Relaxed crystal structures

Er2InSe (Cmcm), relaxed in r2SCAN+rVV10:
{"group": "Cmcm", "cell": {"a": 4.262, "b": 22.473, "c": 4.118}, "sites": [["Er", "4c", 0, 0.069, 0.25], ["Er", "4c", 0, 0.318, 0.25], ["In", "4c", 0, 0.4549, 0.25], ["Se", "4c", 0, 0.1932, 0.25]]}
